Relaxed structures: Gd3Si5 on CdSe(0001)

The contact is strained to fit the semiconductor's face, in one or more orientations, and the learned potential PET-MAD chose the terminations. DFT then relaxed each cell, with the semiconductor's middle held.

A periodic cell with two interfaces (Cd49Gd37Se59Si45), relaxed in r2SCAN:
190
Lattice="-2.1731 11.2916 0 -8.6923 -7.5277 0 -0.3256 -2.974 41.6642" pbc="T T T"
Se -8.692 -5.019 1.332
Se -6.519 -1.255 1.332
Se -2.173 -1.255 1.332
Se -8.692 2.509 1.332
Se -4.346 2.509 1.332
Se -6.519 6.273 1.332
Se -2.173 6.273 1.332
Cd -8.692 -7.528 2.212
Cd -6.519 -3.764 2.212
Cd -8.692 0 2.212
Cd -4.346 0 2.212
Cd -6.519 3.764 2.212
Cd -2.173 3.764 2.212
Cd -4.346 7.528 2.212
Se -8.692 -7.528 4.877
Se -6.519 -3.764 4.877
Se -8.692 0 4.877
Se -4.346 0 4.877
Se -6.519 3.764 4.877
Se -2.173 3.764 4.877
Se -4.346 7.528 4.877
Cd -8.692 -5.019 5.757
Cd -6.519 -1.255 5.757
Cd -2.173 -1.255 5.757
Cd -8.692 2.509 5.757
Cd -4.346 2.509 5.757
Cd -6.519 6.273 5.757
Cd -2.173 6.273 5.757
Se -8.718 -4.957 8.431
Se -6.514 -1.35 8.393
Se -2.194 -1.244 8.421
Se -8.674 2.516 8.376
Se -4.329 2.476 8.41
Se -2.204 6.226 8.393
Se -6.477 6.276 8.415
Cd -8.686 -0.042 9.112
Cd -8.705 -7.493 9.197
Cd -6.49 3.754 9.289
Cd -4.364 0.003 9.387
Cd -4.297 7.53 9.43
Cd -6.527 -3.821 9.509
Cd -2.214 3.728 9.539
Se -7.744 -7.26 11.712
Se -4.878 -4.721 11.741
Se -5.515 -0.94 11.726
Se -9.155 0.276 11.728
Se -2.629 1.535 11.657
Se -3.398 5.272 11.66
Se -8.436 -3.461 11.855
Se -1.922 -2.282 11.877
Se -6.287 2.818 11.864
Gd -9.197 -5.634 13.46
Gd -6.201 -3.025 13.486
Gd -9.956 -1.76 13.461
Gd -3.398 -0.5 13.466
Gd -7.013 0.645 13.478
Gd -10.545 1.948 13.471
Gd -4.019 3.203 13.462
Gd -7.804 4.523 13.474
Gd -4.865 6.864 13.469
Si -7.729 -7.25 15.623
Si -7.202 -4.914 15.616
Si -4.826 -4.749 15.644
Si -3.797 -2.592 15.61
Si -7.829 -1.696 15.621
Si -5.548 -0.976 15.633
Si -1.305 -0.451 15.621
Si -9.173 0.27 15.618
Si -5.015 1.352 15.601
Si -2.642 1.527 15.624
Si -8.145 2.431 15.62
Si -1.624 3.686 15.61
Si -5.666 4.56 15.613
Si -3.387 5.282 15.621
Si -2.856 7.611 15.617
Gd -9.98 -1.718 17.747
Gd -3.458 -0.463 17.75
Gd -10.494 1.972 17.749
Gd -3.972 3.225 17.75
Gd -9.213 -5.704 17.754
Gd -6.145 -3.04 17.752
Gd -7.039 0.574 17.754
Gd -7.81 4.556 17.755
Gd -4.868 6.84 17.757
Si -7.718 -7.251 19.838
Si -7.213 -4.918 19.843
Si -4.828 -4.738 19.841
Si -3.79 -2.589 19.837
Si -7.826 -1.696 19.829
Si -5.547 -0.97 19.844
Si -1.308 -0.449 19.842
Si -9.168 0.284 19.835
Si -5.041 1.359 19.836
Si -2.653 1.53 19.838
Si -8.122 2.428 19.84
Si -1.61 3.676 19.839
Si -5.653 4.575 19.835
Si -3.369 5.295 19.835
Si -2.859 7.628 19.836
Gd -9.214 -5.698 21.937
Gd -6.162 -3.037 21.938
Gd -9.958 -1.724 21.922
Gd -3.461 -0.468 21.943
Gd -7.042 0.569 21.939
Gd -10.499 1.974 21.934
Gd -3.979 3.221 21.926
Gd -7.801 4.546 21.936
Gd -4.861 6.859 21.92
Si -7.721 -7.261 24.032
Si -4.814 -4.737 24.013
Si -3.774 -2.58 24.048
Si -2.666 1.528 24.034
Si -5.627 4.588 24.031
Si -3.359 5.298 24.001
Si -2.871 7.648 24.042
Si -7.184 -4.936 24.055
Si -7.836 -1.712 24.066
Si -5.565 -0.981 24.071
Si -1.323 -0.468 24.057
Si -9.171 0.272 24.057
Si -5.068 1.347 24.081
Si -8.128 2.406 24.084
Si -1.629 3.68 24.057
Gd -4.833 6.824 26.04
Gd -9.18 -5.639 26.119
Gd -6.123 -3.076 26.122
Gd -3.475 -0.456 26.078
Gd -10.524 1.952 26.105
Gd -4.028 3.21 26.128
Gd -7.719 4.51 26.089
Gd -9.987 -1.707 26.177
Gd -7.07 0.594 26.249
Se -8.412 -3.418 27.716
Se -7.634 -7.243 27.845
Se -6.278 2.777 27.942
Se -3.364 5.228 27.925
Se -4.713 -4.775 27.979
Se -9.322 0.331 28.101
Se -2.671 1.54 28.056
Cd -2.249 -2.226 28.31
Se -5.44 -1.021 28.264
Gd -4.912 1.268 29.773
Cd -6.128 -3.292 29.878
Cd -4.535 6.65 29.948
Cd -1.018 0.165 29.957
Cd -6.853 -6.032 30.108
Cd -9.135 -4.436 30.143
Cd -2.353 8.726 30.099
Se -4.709 4.575 32.032
Se -6.759 0.824 32.058
Se -2.752 0.888 32.214
Se -4.718 -2.975 32.282
Se -9.061 -2.958 32.404
Se -6.814 -6.855 32.608
Se -2.43 8.309 32.697
Cd -2.556 -4.299 33.243
Cd -8.843 -0.439 33.24
Cd -6.694 3.242 33.249
Cd -9.196 -7.911 33.253
Cd -6.86 -4.246 33.276
Cd -4.768 -0.514 33.285
Cd -2.617 3.411 33.252
Se -9.018 -7.992 35.908
Se -6.845 -4.229 35.908
Se -2.499 -4.229 35.908
Se -9.018 -0.465 35.908
Se -4.672 -0.465 35.908
Se -6.845 3.299 35.908
Se -2.499 3.299 35.908
Cd -6.845 -6.738 36.787
Cd -9.018 -2.974 36.787
Cd -4.672 -2.974 36.787
Cd -6.845 0.79 36.787
Cd -2.499 0.79 36.787
Cd -4.672 4.554 36.787
Cd -2.499 8.318 36.787
Se -6.845 -6.738 39.452
Se -9.018 -2.974 39.452
Se -4.672 -2.974 39.452
Se -6.845 0.79 39.452
Se -2.499 0.79 39.452
Se -4.672 4.554 39.452
Se -2.499 8.318 39.452
Cd -9.018 -7.992 40.332
Cd -6.845 -4.229 40.332
Cd -2.499 -4.229 40.332
Cd -9.018 -0.465 40.332
Cd -4.672 -0.465 40.332
Cd -6.845 3.299 40.332
Cd -2.499 3.299 40.332
